Relaxed structures from a DFT study of these cases:
- tetrakis(dimethylamido)hafnium adsorbed on a full inhibitor layer of trimethoxy(propyl)silane (bound by Si(nPr)(OMe)3 → SiC6H15O3* + ½ H2; 1.8 per nm²) on bare Pt(111)
- the reaction Hf(NMe2)4 → C8H23HfN4* + H* (by C-H scission; Hf(NMe2)4 = tetrakis(dimethylamido)hafnium) at a full inhibitor layer of trimethoxy(propyl)silane (bound by Si(nPr)(OMe)3 → SiC6H15O3* + ½ H2; 1.8 per nm²) on bare Pt(111)
- the reaction Hf(NMe2)4 → Hf(NMe2)3* + NMe2* (Hf(NMe2)4 = tetrakis(dimethylamido)hafnium) at a full inhibitor layer of trimethoxy(propyl)silane (bound by Si(nPr)(OMe)3 → SiC6H15O3* + ½ H2; 1.8 per nm²) on bare Pt(111)
- the reaction [C6H15O3Si]* + Hf(NMe2)4 → NMe2* + [C6H15O3Si]Hf(NMe2)3* (Hf(NMe2)4 = tetrakis(dimethylamido)hafnium) at a full inhibitor layer of trimethoxy(propyl)silane (bound by Si(nPr)(OMe)3 → SiC6H15O3* + ½ H2; 1.8 per nm²) on bare Pt(111)
- tetrakis(dimethylamido)hafnium adsorbed on a full inhibitor layer of trimethoxy(propyl)silane (bound by Si(nPr)(OMe)3 → SiC6H15O3* + ½ H2; 1.8 per nm²), less one molecule per cell, on bare Pt(111)
- the reaction Hf(NMe2)4 → C8H23HfN4* + H* (by C-H scission; Hf(NMe2)4 = tetrakis(dimethylamido)hafnium) at a full inhibitor layer of trimethoxy(propyl)silane (bound by Si(nPr)(OMe)3 → SiC6H15O3* + ½ H2; 1.8 per nm²), less one molecule per cell, on bare Pt(111)

They can include metastable forms and reference structures, such as a clean host or a free molecule. Learned potentials proposed many of the starting structures, and made any amorphous part.

A slab (C26H69HfN4O9Pt100Si3), relaxed in r2SCAN+rVV10 with the first 50 atoms held:
212
Lattice="13.878 0 0 -6.939 12.0187 0 0 0 30" pbc="T T F"
Pt 0 1.602 6
Pt 2.776 1.602 6
Pt 5.551 1.602 6
Pt 8.327 1.602 6
Pt 11.102 1.602 6
Pt -1.388 4.006 6
Pt 1.388 4.006 6
Pt 4.163 4.006 6
Pt 6.939 4.006 6
Pt 9.715 4.006 6
Pt -2.776 6.41 6
Pt 0 6.41 6
Pt 2.776 6.41 6
Pt 5.551 6.41 6
Pt 8.327 6.41 6
Pt -4.163 8.814 6
Pt -1.388 8.814 6
Pt 1.388 8.814 6
Pt 4.163 8.814 6
Pt 6.939 8.814 6
Pt -5.551 11.217 6
Pt -2.776 11.217 6
Pt 0 11.217 6
Pt 2.776 11.217 6
Pt 5.551 11.217 6
Pt 1.388 0.801 8.266
Pt 4.163 0.801 8.266
Pt 6.939 0.801 8.266
Pt 9.715 0.801 8.266
Pt 12.49 0.801 8.266
Pt 0 3.205 8.266
Pt 2.776 3.205 8.266
Pt 5.551 3.205 8.266
Pt 8.327 3.205 8.266
Pt 11.102 3.205 8.266
Pt -1.388 5.609 8.266
Pt 1.388 5.609 8.266
Pt 4.163 5.609 8.266
Pt 6.939 5.609 8.266
Pt 9.715 5.609 8.266
Pt -2.776 8.012 8.266
Pt 0 8.012 8.266
Pt 2.776 8.012 8.266
Pt 5.551 8.012 8.266
Pt 8.327 8.012 8.266
Pt -4.163 10.416 8.266
Pt -1.388 10.416 8.266
Pt 1.388 10.416 8.266
Pt 4.163 10.416 8.266
Pt 6.939 10.416 8.266
Pt 2.771 0.011 10.527
Pt 5.556 0.001 10.507
Pt -1.376 2.416 10.494
Pt 1.403 2.383 10.538
Pt 6.938 2.382 10.498
Pt 9.737 2.396 10.487
Pt -0.001 4.809 10.529
Pt 2.778 4.798 10.506
Pt 5.537 4.791 10.498
Pt 8.328 4.796 10.482
Pt -4.129 7.198 10.547
Pt 1.349 7.194 10.518
Pt 4.153 7.22 10.484
Pt 6.95 7.209 10.473
Pt -5.53 9.606 10.494
Pt -2.768 9.61 10.497
Pt -0.017 9.592 10.502
Pt 2.767 9.61 10.512
Pt 5.556 9.625 10.539
Pt 1.419 11.998 10.504
Pt 6.921 11.999 10.539
Pt 4.153 2.387 10.556
Pt -2.774 4.827 10.56
Pt -1.407 7.169 10.601
Pt 4.199 11.994 10.565
Pt 6.947 4 12.748
Pt 5.542 6.405 12.746
Pt 8.303 6.396 12.743
Pt -0.008 1.58 12.767
Pt 5.583 1.573 12.8
Pt 8.356 1.582 12.759
Pt 11.116 1.587 12.776
Pt -1.402 3.98 12.81
Pt 1.358 4.011 12.771
Pt 4.153 4.017 12.797
Pt 9.71 3.977 12.768
Pt 2.759 6.411 12.762
Pt -4.17 8.812 12.799
Pt -1.405 8.803 12.798
Pt 1.377 8.804 12.784
Pt 4.147 8.778 12.775
Pt 6.949 8.779 12.76
Pt -5.527 11.198 12.767
Pt -2.761 11.184 12.779
Pt 0.012 11.194 12.768
Pt 2.794 11.197 12.82
Pt -0.048 6.408 12.926
Pt 2.787 1.582 12.961
Pt 5.587 11.148 13.043
Pt -2.851 6.416 13.106
H 0.071 6.438 14.632
H 0.595 1.546 15
C 2.758 1.48 15.046
H 7.936 6.474 14.991
H 9.528 4.528 15.068
H 4.386 8.505 15.059
H 6.887 9.041 15.058
C 5.886 10.972 15.119
C -3.014 6.228 15.176
H 2.909 0.416 15.251
O 5.612 1.739 15.297
H 7.006 3.288 15.349
O 4.042 4.003 15.255
H -0.061 9.414 15.299
H -1.64 10.197 15.341
O 3.026 11.548 15.331
H 6.788 11.583 15.253
H -2.104 5.65 15.374
H 1.011 11.391 15.44
H 7.649 1.644 15.46
H 1.342 3.026 15.521
H 5.475 5.467 15.522
H 1.473 5.696 15.506
H -4.998 10.518 15.524
C 1.421 1.94 15.621
Si 4.171 2.438 15.729
H 11.247 3.371 15.666
C 9.681 5.393 15.734
H 3.791 5.984 15.683
C 6.166 9.586 15.702
O 11.821 1.438 15.848
H 9.9 2.237 15.766
C 6.837 2.296 15.788
C 0.7 6.41 15.809
H 1.048 7.443 15.832
H -0.467 4.163 15.873
C 4.495 5.183 15.917
C 8.332 6.066 15.936
C 4.969 8.694 15.978
O -4.074 8.767 15.968
C -0.892 9.687 15.952
Si 4.513 11.872 15.951
C 1.877 11.149 16.061
C 10.898 2.465 16.156
Si -2.879 7.725 16.243
H 1.9 10.07 16.237
H 7.608 5.333 16.301
C -4.353 10.11 16.308
H 5.299 7.724 16.356
H -3.445 10.715 16.359
O -1.433 8.501 16.548
H 8.357 6.897 16.641
H 10.009 4.977 16.697
H 4.299 9.139 16.717
H 6.705 9.738 16.651
N -0.149 6.037 16.79
H -0.551 10.336 16.762
H 6.819 2.364 16.88
C -0.332 4.601 16.874
H 4.542 5.019 16.996
H 1.816 11.667 17.022
C 1.162 1.512 17.062
H 1.296 0.431 17.176
H 10.84 2.629 17.24
H 0.131 1.744 17.334
H 0.543 4.123 17.331
H -4.866 10.162 17.274
O 4.215 2.544 17.373
H -1.204 4.357 17.478
O 4.302 11.472 17.538
H 5.311 0.802 17.729
H 3.059 7.339 17.701
H 1.829 2.014 17.765
O -2.914 7.114 17.825
C 4.525 1.419 18.179
H -2.462 10.17 18.165
H 3.642 0.791 18.331
H 2.01 6.029 18.273
H 6.209 11.34 18.369
C 2.393 7.022 18.517
Hf -0.641 7.419 18.498
H -4.642 8.074 18.482
H 2.62 9.628 18.523
C 5.221 11.769 18.57
H 12.277 0.832 18.701
N 1.312 7.971 18.729
H 9.31 6.323 18.79
C -3.987 7.247 18.763
H -2.547 5.028 19.134
H 4.871 1.774 19.151
C 1.851 9.233 19.202
C -2.228 10.156 19.229
H 1.057 9.976 19.288
H 3.015 6.924 19.42
H -1.748 11.118 19.478
H 4.839 11.342 19.499
N -1.382 9.044 19.56
H -3.554 7.447 19.743
N -0.755 5.876 19.849
H -3.185 10.139 19.783
H -1.421 3.869 19.851
C -1.815 4.895 19.933
H 2.325 9.12 20.19
H 0.669 4.614 20.776
H 1.043 6.346 20.833
H -2.351 4.954 20.894
C 0.232 5.619 20.881
C -1.047 9.086 20.971
H -0.37 8.273 21.243
H -0.549 10.032 21.24
H -1.942 9.001 21.609
H -0.214 5.671 21.887

A slab (C26H69HfN4O9Pt100Si3), relaxed in r2SCAN+rVV10 with the first 50 atoms held:
212
Lattice="13.878 0 0 -6.939 12.0187 0 0 0 30" pbc="T T F"
Pt 0 1.602 6
Pt 2.776 1.602 6
Pt 5.551 1.602 6
Pt 8.327 1.602 6
Pt 11.102 1.602 6
Pt -1.388 4.006 6
Pt 1.388 4.006 6
Pt 4.163 4.006 6
Pt 6.939 4.006 6
Pt 9.715 4.006 6
Pt -2.776 6.41 6
Pt 0 6.41 6
Pt 2.776 6.41 6
Pt 5.551 6.41 6
Pt 8.327 6.41 6
Pt -4.163 8.814 6
Pt -1.388 8.814 6
Pt 1.388 8.814 6
Pt 4.163 8.814 6
Pt 6.939 8.814 6
Pt -5.551 11.217 6
Pt -2.776 11.217 6
Pt 0 11.217 6
Pt 2.776 11.217 6
Pt 5.551 11.217 6
Pt 1.388 0.801 8.266
Pt 4.163 0.801 8.266
Pt 6.939 0.801 8.266
Pt 9.715 0.801 8.266
Pt 12.49 0.801 8.266
Pt 0 3.205 8.266
Pt 2.776 3.205 8.266
Pt 5.551 3.205 8.266
Pt 8.327 3.205 8.266
Pt 11.102 3.205 8.266
Pt -1.388 5.609 8.266
Pt 1.388 5.609 8.266
Pt 4.163 5.609 8.266
Pt 6.939 5.609 8.266
Pt 9.715 5.609 8.266
Pt -2.776 8.012 8.266
Pt 0 8.012 8.266
Pt 2.776 8.012 8.266
Pt 5.551 8.012 8.266
Pt 8.327 8.012 8.266
Pt -4.163 10.416 8.266
Pt -1.388 10.416 8.266
Pt 1.388 10.416 8.266
Pt 4.163 10.416 8.266
Pt 6.939 10.416 8.266
Pt 2.754 0.023 10.522
Pt 5.557 0.009 10.487
Pt -1.369 2.412 10.5
Pt 6.938 2.405 10.492
Pt 9.744 2.422 10.492
Pt 0.034 4.779 10.535
Pt 2.776 4.786 10.53
Pt 5.537 4.798 10.501
Pt 8.337 4.809 10.495
Pt 1.377 7.191 10.497
Pt 4.164 7.218 10.49
Pt 6.955 7.213 10.487
Pt -5.537 9.615 10.495
Pt -2.772 9.611 10.488
Pt -0.009 9.595 10.488
Pt 2.779 9.619 10.51
Pt 5.56 9.635 10.545
Pt 1.418 12.015 10.497
Pt 1.411 2.392 10.592
Pt 4.15 2.388 10.561
Pt -2.756 4.832 10.555
Pt -4.128 7.194 10.555
Pt -1.403 7.178 10.554
Pt 4.185 12.008 10.571
Pt 6.909 12.009 10.552
Pt 8.359 1.619 12.74
Pt -2.765 11.203 12.729
Pt 0.003 11.208 12.743
Pt -0.003 1.592 12.791
Pt 5.584 1.6 12.783
Pt 11.116 1.624 12.788
Pt -1.396 4.013 12.786
Pt 4.187 4.022 12.802
Pt 6.967 4.027 12.769
Pt 9.723 4.022 12.8
Pt -0.006 6.415 12.793
Pt 2.79 6.412 12.774
Pt 5.562 6.415 12.771
Pt 8.33 6.413 12.771
Pt -4.166 8.834 12.776
Pt -1.37 8.816 12.784
Pt 1.387 8.803 12.759
Pt 4.162 8.787 12.772
Pt 6.952 8.8 12.777
Pt -5.553 11.208 12.778
Pt 2.775 11.218 12.817
Pt 1.39 4.019 12.926
Pt 2.791 1.585 13.017
Pt -2.76 6.457 13.11
Pt 5.541 11.182 13.063
H 1.512 4.071 14.466
H 8.839 7.014 14.879
H 3.242 0.212 15.111
C 2.939 1.268 15.074
H 4.394 8.49 15.051
H 0.777 1.341 15.187
C -2.953 6.415 15.187
H 0.778 8.041 15.188
H 6.831 9.303 15.172
H 0.637 11.002 15.216
C 5.597 11.08 15.161
O 2.645 11.386 15.221
H 7.781 1.492 15.323
O 5.745 1.586 15.296
H -3.383 9.688 15.294
H 7.132 3.134 15.428
H -0.57 4.81 15.439
H -2.799 5.347 15.392
H 1.509 6.444 15.426
H -1.999 10.789 15.37
H 6.393 11.807 15.358
H 9.714 2.733 15.451
O 4.152 3.828 15.503
H 5.761 5.128 15.463
H -0.787 2.972 15.598
C 9.512 6.791 15.725
C 6.989 2.101 15.764
Si 4.314 2.234 15.816
C 6.021 9.741 15.781
C 1.635 1.404 15.871
O 11.236 1.42 15.904
H 8.726 4.808 15.903
C 1.013 7.275 15.931
C -2.537 10.006 15.913
C 1.48 10.93 15.914
Si 4.078 11.814 15.916
C 4.934 8.698 15.992
C -0.666 3.942 16.083
C 4.877 4.911 16.074
H 4.231 5.79 16.054
O -1.63 8.94 16.158
H 1.608 9.892 16.215
C 10.242 2.341 16.328
H 1.566 2.397 16.334
Si -1.772 7.34 16.26
H -4.357 7.735 16.292
H 5.373 7.752 16.318
H -5.371 11.343 16.44
C 8.881 5.678 16.547
O -0.209 6.792 16.544
H 1.639 7.689 16.725
H 4.201 9.018 16.737
H 10.731 3.173 16.841
H 6.482 9.962 16.757
H 1.294 11.543 16.799
C 1.531 0.306 16.923
H 7.041 2.052 16.857
H 7.908 5.982 16.943
H -2.899 10.403 16.867
H 9.525 1.882 17.018
H 5.172 4.688 17.104
N -0.638 4.07 17.352
H 9.517 5.376 17.384
H 0.597 0.367 17.485
H -1.076 2.01 17.518
O 4.372 2.158 17.466
O 3.794 11.346 17.473
H 2.356 0.365 17.637
H 5.46 0.373 17.565
H 2.327 5.627 17.562
O -2.174 6.955 17.867
H 2.878 4.015 18.032
C -0.691 2.828 18.126
C 4.967 1.11 18.209
H -0.533 9.083 18.182
C 2.555 4.989 18.425
H -3.032 8.77 18.405
H 5.671 11.528 18.368
H 0.318 2.593 18.468
H -4.08 7.339 18.597
H 1.079 9.689 18.571
C 4.604 11.647 18.588
Hf -0.181 5.97 18.706
C -3.061 7.717 18.692
H 4.207 0.596 18.804
H 11.372 0.654 18.932
H 5.71 1.529 18.892
H 3.421 5.445 18.933
H -1.309 2.969 19.012
C 0.234 9.095 18.956
H 10.934 4.603 19.061
N 1.41 4.865 19.302
N 0.658 7.757 19.326
H 4.344 10.962 19.398
H -2.723 7.616 19.723
H 2.612 8.422 19.8
H -0.165 9.645 19.825
H 1.992 2.969 20.022
C -2.716 4.818 20.108
N -1.419 5.438 20.239
C 1.773 7.866 20.249
C 1.663 3.956 20.388
H 10.354 5.46 20.495
H 2.133 6.88 20.543
H 11.104 3.87 20.667
H 0.762 3.817 20.987
H 2.465 4.324 21.049
H 1.485 8.413 21.161
C -1.137 5.791 21.615
H -0.149 6.247 21.702
H -1.874 6.507 22.014
H -1.16 4.908 22.272

A slab (C26H69HfN4O9Pt100Si3), relaxed in r2SCAN+rVV10 with the first 50 atoms held:
212
Lattice="13.878 0 0 -6.939 12.0187 0 0 0 30" pbc="T T F"
Pt 0 1.602 6
Pt 2.776 1.602 6
Pt 5.551 1.602 6
Pt 8.327 1.602 6
Pt 11.102 1.602 6
Pt -1.388 4.006 6
Pt 1.388 4.006 6
Pt 4.163 4.006 6
Pt 6.939 4.006 6
Pt 9.715 4.006 6
Pt -2.776 6.41 6
Pt 0 6.41 6
Pt 2.776 6.41 6
Pt 5.551 6.41 6
Pt 8.327 6.41 6
Pt -4.163 8.814 6
Pt -1.388 8.814 6
Pt 1.388 8.814 6
Pt 4.163 8.814 6
Pt 6.939 8.814 6
Pt -5.551 11.217 6
Pt -2.776 11.217 6
Pt 0 11.217 6
Pt 2.776 11.217 6
Pt 5.551 11.217 6
Pt 1.388 0.801 8.266
Pt 4.163 0.801 8.266
Pt 6.939 0.801 8.266
Pt 9.715 0.801 8.266
Pt 12.49 0.801 8.266
Pt 0 3.205 8.266
Pt 2.776 3.205 8.266
Pt 5.551 3.205 8.266
Pt 8.327 3.205 8.266
Pt 11.102 3.205 8.266
Pt -1.388 5.609 8.266
Pt 1.388 5.609 8.266
Pt 4.163 5.609 8.266
Pt 6.939 5.609 8.266
Pt 9.715 5.609 8.266
Pt -2.776 8.012 8.266
Pt 0 8.012 8.266
Pt 2.776 8.012 8.266
Pt 5.551 8.012 8.266
Pt 8.327 8.012 8.266
Pt -4.163 10.416 8.266
Pt -1.388 10.416 8.266
Pt 1.388 10.416 8.266
Pt 4.163 10.416 8.266
Pt 6.939 10.416 8.266
Pt 2.776 0.023 10.537
Pt -1.37 2.411 10.501
Pt 6.944 2.384 10.502
Pt 9.743 2.398 10.492
Pt 0.016 4.792 10.529
Pt 2.783 4.797 10.53
Pt 5.543 4.792 10.506
Pt 8.334 4.796 10.487
Pt -4.128 7.199 10.543
Pt 1.37 7.188 10.524
Pt 4.15 7.217 10.506
Pt 6.944 7.212 10.477
Pt -5.532 9.614 10.491
Pt -2.762 9.615 10.495
Pt -0.003 9.595 10.497
Pt 2.781 9.609 10.505
Pt 5.556 9.634 10.546
Pt -1.375 12.017 10.504
Pt 1.42 12.002 10.5
Pt 6.928 12.005 10.546
Pt 1.413 2.392 10.566
Pt 4.158 2.389 10.564
Pt -2.763 4.828 10.558
Pt -1.4 7.178 10.576
Pt 4.207 12.001 10.566
Pt 8.311 6.399 12.735
Pt 0 1.584 12.783
Pt 5.592 1.57 12.804
Pt 8.365 1.58 12.771
Pt 11.121 1.582 12.791
Pt -1.41 3.984 12.807
Pt 1.376 3.965 12.84
Pt 4.201 3.989 12.816
Pt 6.968 3.989 12.771
Pt 9.72 3.982 12.775
Pt 2.821 6.423 12.83
Pt 5.558 6.407 12.764
Pt -4.163 8.835 12.776
Pt -1.37 8.812 12.795
Pt 1.401 8.825 12.767
Pt 4.172 8.8 12.796
Pt 6.953 8.801 12.761
Pt -5.524 11.212 12.772
Pt -2.75 11.196 12.773
Pt 0.024 11.204 12.786
Pt 2.797 11.213 12.798
Pt -0.049 6.419 12.858
Pt 2.8 1.59 13.031
Pt -2.812 6.438 13.083
Pt 5.576 11.174 13.094
H 1.4 5.582 13.685
H 8.521 6.38 14.725
C 2.789 1.448 15.117
H 0.636 1.665 15.093
C -3.189 6.373 15.134
H 7.228 9.401 15.11
H 4.819 8.487 15.179
C 5.923 11.122 15.162
H 6.746 11.844 15.233
H 2.902 0.367 15.28
H 7.342 2.701 15.316
H 0.258 8.646 15.31
H 2.512 9.603 15.344
O 5.629 1.541 15.409
O 4.182 3.908 15.415
H -2.838 5.371 15.399
H 1.046 7.064 15.389
H 10.711 3.313 15.475
H 5.985 4.931 15.523
H 9.581 1.969 15.585
C 9.218 6.497 15.594
H -1.353 10.829 15.551
H 4.514 5.898 15.707
O -2.479 9.12 15.724
O 2.975 11.584 15.726
H 7.565 1.009 15.801
C 1.479 1.908 15.762
Si 4.243 2.324 15.835
H 1.464 3.003 15.838
H -0.588 5.041 15.783
C 6.441 9.81 15.766
C 6.919 1.883 15.912
H 8.981 7.51 15.943
O 11.578 1.528 15.957
C 10.469 2.41 16.041
C 4.985 4.949 15.969
C 0.535 7.826 15.975
H 1.224 10.601 16.049
H 8.751 4.462 16.09
Si -2.25 7.584 16.131
C 5.421 8.723 16.068
C 2.298 10.395 16.073
Si 4.538 11.916 16.092
H -0.88 3.246 16.181
C -1.911 10.284 16.319
H 5.925 7.798 16.365
C -0.837 4.281 16.521
C 8.817 5.427 16.599
O -0.659 7.255 16.568
H 6.949 10.078 16.706
H -2.724 10.92 16.675
H 1.169 8.176 16.789
H 4.749 9.02 16.877
H 6.868 2.184 16.964
H 1.454 5.364 16.951
H 7.84 5.638 17.041
H 1.439 0.188 17.083
C 1.23 1.262 17.125
H 10.259 2.673 17.085
H 5.047 4.845 17.057
H 2.581 10.054 17.074
H -1.255 10.03 17.162
H 0.187 1.368 17.426
H 9.552 5.327 17.404
O 4.262 2.391 17.488
H 2.898 6.129 17.607
N -1.067 4.61 17.731
O 4.767 11.484 17.672
O -2.697 7.41 17.772
H -4.018 9.013 17.813
H 5.422 0.71 17.921
H 1.859 1.704 17.901
C 2.026 5.51 17.867
H -1.351 2.551 18.151
H 2.412 4.526 18.177
H 9.849 0.18 18.322
C 4.595 1.303 18.327
H 9.161 7.438 18.267
C -3.836 8.076 18.341
H 3.735 0.639 18.472
C -1.347 3.516 18.66
H 0.803 10.302 18.707
C 3.903 11.927 18.702
Hf -0.709 6.77 18.783
H 1.705 8.776 18.806
N 1.237 6.139 18.91
H 11.564 3.68 19.135
H 11.266 0.779 19.213
H 4.894 1.698 19.301
C 0.96 9.393 19.311
H -0.59 3.525 19.447
H 10.325 5.551 19.431
H -3.623 8.279 19.387
H 3.782 11.123 19.433
N -0.268 8.656 19.517
H -1.553 10.344 19.701
H 2.987 6.848 19.862
C 2.055 6.311 20.097
C -1.193 9.473 20.276
H 1.392 9.724 20.269
C -3.161 5.684 20.442
N -1.819 6.219 20.419
H 2.344 5.344 20.535
H -2.06 8.891 20.59
H 10.673 4.708 20.95
H 1.526 6.886 20.859
H 10.024 6.349 20.984
H -0.715 9.872 21.184
C -1.321 6.363 21.774
H -0.357 6.873 21.783
H -1.197 5.389 22.271
H -2.014 6.955 22.392

A slab (C18H45O9Pt100Si3), relaxed in r2SCAN+rVV10 with the first 50 atoms held:
175
Lattice="13.878 0 0 -6.939 12.0187 0 0 0 27.5" pbc="T T F"
Pt 0 1.602 6
Pt 2.776 1.602 6
Pt 5.551 1.602 6
Pt 8.327 1.602 6
Pt 11.102 1.602 6
Pt -1.388 4.006 6
Pt 1.388 4.006 6
Pt 4.163 4.006 6
Pt 6.939 4.006 6
Pt 9.715 4.006 6
Pt -2.776 6.41 6
Pt 0 6.41 6
Pt 2.776 6.41 6
Pt 5.551 6.41 6
Pt 8.327 6.41 6
Pt -4.163 8.814 6
Pt -1.388 8.814 6
Pt 1.388 8.814 6
Pt 4.163 8.814 6
Pt 6.939 8.814 6
Pt -5.551 11.217 6
Pt -2.776 11.217 6
Pt 0 11.217 6
Pt 2.776 11.217 6
Pt 5.551 11.217 6
Pt 1.388 0.801 8.266
Pt 4.163 0.801 8.266
Pt 6.939 0.801 8.266
Pt 9.715 0.801 8.266
Pt 12.49 0.801 8.266
Pt 0 3.205 8.266
Pt 2.776 3.205 8.266
Pt 5.551 3.205 8.266
Pt 8.327 3.205 8.266
Pt 11.102 3.205 8.266
Pt -1.388 5.609 8.266
Pt 1.388 5.609 8.266
Pt 4.163 5.609 8.266
Pt 6.939 5.609 8.266
Pt 9.715 5.609 8.266
Pt -2.776 8.012 8.266
Pt 0 8.012 8.266
Pt 2.776 8.012 8.266
Pt 5.551 8.012 8.266
Pt 8.327 8.012 8.266
Pt -4.163 10.416 8.266
Pt -1.388 10.416 8.266
Pt 1.388 10.416 8.266
Pt 4.163 10.416 8.266
Pt 6.939 10.416 8.266
Pt 2.77 0.021 10.529
Pt 5.556 0.012 10.508
Pt -1.38 2.405 10.496
Pt 1.406 2.386 10.531
Pt 6.928 2.398 10.504
Pt 9.738 2.406 10.495
Pt -2.772 4.829 10.537
Pt 0.01 4.805 10.499
Pt 2.789 4.804 10.506
Pt 5.543 4.802 10.508
Pt 8.326 4.803 10.493
Pt -4.142 7.201 10.546
Pt 1.376 7.2 10.507
Pt 4.171 7.228 10.494
Pt 6.951 7.214 10.487
Pt -5.536 9.615 10.49
Pt -2.764 9.617 10.505
Pt -0.008 9.602 10.502
Pt 2.784 9.618 10.502
Pt 5.559 9.638 10.545
Pt 1.414 12.011 10.495
Pt 6.922 12.002 10.541
Pt 4.151 2.393 10.566
Pt -1.402 7.198 10.562
Pt 4.191 12.01 10.566
Pt 0.002 1.604 12.761
Pt 5.562 1.601 12.816
Pt 8.341 1.606 12.751
Pt 11.113 1.6 12.801
Pt -1.388 4.002 12.769
Pt 1.385 4.029 12.768
Pt 4.169 4.033 12.81
Pt 6.953 4.017 12.779
Pt 9.708 4.005 12.776
Pt 0.013 6.408 12.813
Pt 2.795 6.42 12.778
Pt 5.558 6.418 12.778
Pt 8.312 6.405 12.778
Pt -4.176 8.832 12.779
Pt -1.383 8.829 12.809
Pt 1.404 8.817 12.762
Pt 4.17 8.795 12.791
Pt 6.951 8.796 12.77
Pt -5.537 11.211 12.773
Pt -2.778 11.219 12.767
Pt 0.009 11.223 12.764
Pt 2.769 11.215 12.799
Pt 2.764 1.611 12.989
Pt -2.8 6.41 12.987
Pt 5.574 11.174 13.033
H 8.814 6.636 14.923
H 0.508 1.857 14.98
C 2.649 1.552 15.076
C -2.916 6.299 15.071
C 5.791 11.239 15.116
H 13.463 0.032 15.215
O 5.532 1.586 15.24
H 10.001 3.21 15.249
H 4.952 8.516 15.183
O -1.331 8.736 15.243
H 7.254 9.661 15.228
H 2.662 0.475 15.303
O 11.143 1.516 15.348
H -2.789 5.227 15.265
O -0.099 6.343 15.309
H 7.268 2.72 15.376
O 4.121 3.951 15.447
H 2.69 9.282 15.415
H -1.24 10.771 15.381
H 1.382 3.257 15.536
O 2.767 11.353 15.452
H 7.458 0.967 15.577
C 1.355 2.164 15.626
H 5.941 4.939 15.646
H 1.778 5.583 15.588
C 9.628 6.758 15.67
H 1.673 7.348 15.72
H 1.158 10.121 15.701
C 6.823 1.823 15.819
Si 4.156 2.349 15.778
H 4.482 5.929 15.794
Si -1.444 7.166 15.765
C 6.392 10.015 15.813
Si 4.255 11.96 15.84
H -4.246 7.838 15.875
C 2.225 10.126 15.933
C 10.366 2.509 16.009
C 1.172 6.409 15.966
C -1.648 9.932 15.951
H -2.733 10.061 16.024
C 4.924 4.966 16.053
C 5.46 8.848 16.099
H 9.503 2.076 16.522
H 6.021 7.991 16.485
H 8.976 4.926 16.601
H 10.991 3.044 16.729
H 4.703 9.116 16.84
H 6.805 10.37 16.769
H 6.739 1.944 16.903
C 9.226 5.948 16.9
H -1.203 9.911 16.95
H 1.037 6.318 17.046
H 2.377 10.022 17.012
C 1.022 1.754 17.059
H 4.943 4.837 17.138
H 0.999 0.664 17.157
H 0.034 2.127 17.337
O 4.26 2.277 17.422
H 8.347 6.379 17.385
O -1.359 7.183 17.402
O 4.383 11.873 17.474
H 10.03 5.89 17.636
H 5.177 0.415 17.659
H 1.749 2.149 17.77
H -3.063 8.273 17.949
H 9.309 0.119 17.975
H 3.455 0.483 18.098
C 4.396 1.043 18.106
C 10.312 0.174 18.414
C -2.165 7.817 18.375
H 10.46 1.184 18.805
H -1.585 8.593 18.881
H 4.668 1.254 19.141
H -2.474 7.081 19.119
H 3.429 11.486 19.244
